Relaxed crystal structures

Ti4O5 (P4/n), relaxed in r2SCAN:
{"group": "P4/n", "origin": 2, "cell": {"a": 6.573, "c": 4.172}, "sites": [["Ti", "8g", 0.0341, 0.6417, 0.232], ["O", "2c", 0.25, 0.25, 0.7572], ["O", "8g", 0.0602, 0.6584, 0.7385]]}

Ti4CuO2 (C2/m), relaxed in r2SCAN:
{"group": "I2/m", "cell": {"a": 9.84, "b": 2.93, "c": 12.043, "beta": 95.54}, "sites": [["Ti", "4i", 0.1288, 0, 0.229], ["Ti", "4i", 0.8295, 0, 0.1903], ["Ti", "4i", 0.5299, 0, 0.116], ["Ti", "4i", 0.7788, 0, 0.5312], ["Cu", "4i", 0.5087, 0, 0.4095], ["O", "4i", 0.3183, 0, 0.1539], ["O", "4i", 0.8154, 0, 0.3663]]}
